Relaxed structures from a DFT study of the aqueous cleavage of the Si-O bond of Si(OSiH3)F2-OSiH3 (a cluster model of SiO2) by F⁻; 3 further explicit waters

They can include metastable forms and fragments. Learned potentials proposed many of the starting structures.

The reactants' complex (3 F, 12 H, 5 O and 3 Si atoms, charge -1, singlet), relaxed in B3LYP-D4 in a continuum of water:
23
pbc="F F F"
F 2.606 2.557 -0.804
Si 1.457 1.512 -0.366
F 1.251 1.935 1.161
O 2.15 0.08 -0.551
Si 1.913 -1.557 -0.669
O 0.219 1.884 -1.313
Si -1.211 1.344 -1.961
F -0.39 -0.108 0.47
O -2.023 1.46 1.855
O -1.998 -2.094 -0.082
O 0.353 -0.831 2.908
H 0.793 -1.864 -1.582
H 1.698 -2.156 0.664
H 3.169 -2.095 -1.243
H -1.46 2.212 -3.135
H -1.084 -0.057 -2.412
H -2.322 1.502 -1.002
H -1.414 0.888 1.324
H -1.756 1.309 2.773
H -1.695 -2.456 -0.927
H -1.377 -1.342 0.102
H 0.113 -0.585 1.98
H 1.007 -1.538 2.812

The products' complex (3 F, 12 H, 5 O and 3 Si atoms, charge -1, singlet), relaxed in B3LYP-D4 in a continuum of water:
23
pbc="F F F"
F 2.916 0.772 -1.925
Si 1.434 0.613 -1.237
F 1.724 -1.06 -1.065
O 1.34 0.789 0.408
Si 1.317 2.076 1.436
O -1.707 -1.5 0.801
Si -2.132 0.02 1.296
F 1.168 2.291 -1.491
O -1.526 -1.884 -1.817
O 0.906 -2.463 1.199
O 0.113 0.239 -2.194
H 2.481 2.965 1.199
H 1.401 1.532 2.812
H 0.068 2.863 1.305
H -1.948 1 0.198
H -3.552 0.049 1.732
H -1.276 0.382 2.45
H -0.888 -1.153 -2.021
H -0.374 1.011 -2.518
H -0.029 -2.171 1.18
H 1.297 -1.982 0.445
H -1.688 -1.687 -0.183
H -1.047 -2.704 -2.01

An intermediate (3 F, 12 H, 5 O and 3 Si atoms, charge -1, singlet), relaxed in B3LYP-D4 in a continuum of water:
23
pbc="F F F"
F -0.544 1.499 -1.064
Si 0.355 1.466 0.361
F 0.611 3.08 0.216
O -0.963 0.914 1.218
Si -1.175 0.555 2.822
O 1.433 0.389 -0.323
Si 2.784 -0.357 0.285
F 1.3 1.507 1.807
O -3.037 -0.329 -0.323
O 0.674 -0.607 -2.828
O -1.854 -1.628 -2.503
H -2.579 0.102 2.958
H -0.271 -0.537 3.253
H -0.966 1.749 3.674
H 2.459 -1.171 1.48
H 3.268 -1.251 -0.794
H 3.843 0.625 0.613
H -2.308 0.145 0.125
H -2.608 -0.781 -1.084
H 1.346 -1.285 -2.994
H -0.928 -1.302 -2.623
H -1.762 -2.574 -2.314
H 0.923 -0.21 -1.963

An intermediate (3 F, 12 H, 5 O and 3 Si atoms, charge -1, singlet), relaxed in B3LYP-D4 in a continuum of water:
23
pbc="F F F"
F -2.866 0.481 -0.996
Si -1.402 0.224 -0.176
F -0.957 -0.92 -1.348
O 0.221 0.179 0.475
Si 0.931 1.162 1.578
O -2.066 -0.935 0.899
Si -1.366 -2.096 1.801
F -1.772 1.555 0.827
O 1.613 0.948 -2.573
O 2.093 -1.179 -0.919
O -0.693 1.59 -1.448
H 1.032 2.566 1.102
H 0.242 1.157 2.892
H 2.311 0.649 1.783
H -0.615 -1.546 2.962
H -2.44 -2.975 2.336
H -0.427 -2.945 1.019
H 2.295 1.621 -2.423
H -1.319 1.76 -2.17
H 1.342 -0.812 -0.385
H 1.753 -2 -1.303
H 0.186 1.357 -1.88
H 1.904 0.159 -2.05

An intermediate (3 F, 12 H, 5 O and 3 Si atoms, charge -1, singlet), relaxed in B3LYP-D4 in a continuum of water:
23
pbc="F F F"
F -2.509 -0.032 1.371
Si -0.894 0.084 0.868
F -0.67 1.626 1.527
O -0.85 -1.476 0.106
Si -1.653 -2.877 0.283
O 1 0.13 0.375
Si 1.792 -1.194 -0.298
F -0.369 -0.587 2.348
O -1.292 0.868 -0.647
O -0.123 3.15 -1.325
O 2.088 2.437 0.018
H -1.776 -3.296 1.706
H -0.909 -3.936 -0.449
H -3.026 -2.803 -0.287
H 1.295 -1.529 -1.647
H 3.199 -0.734 -0.422
H 1.751 -2.354 0.612
H -1.386 0.225 -1.362
H -0.589 2.286 -1.117
H -0.019 3.162 -2.288
H 1.333 2.833 -0.498
H 1.446 1.045 0.302
H 2.16 2.97 0.825
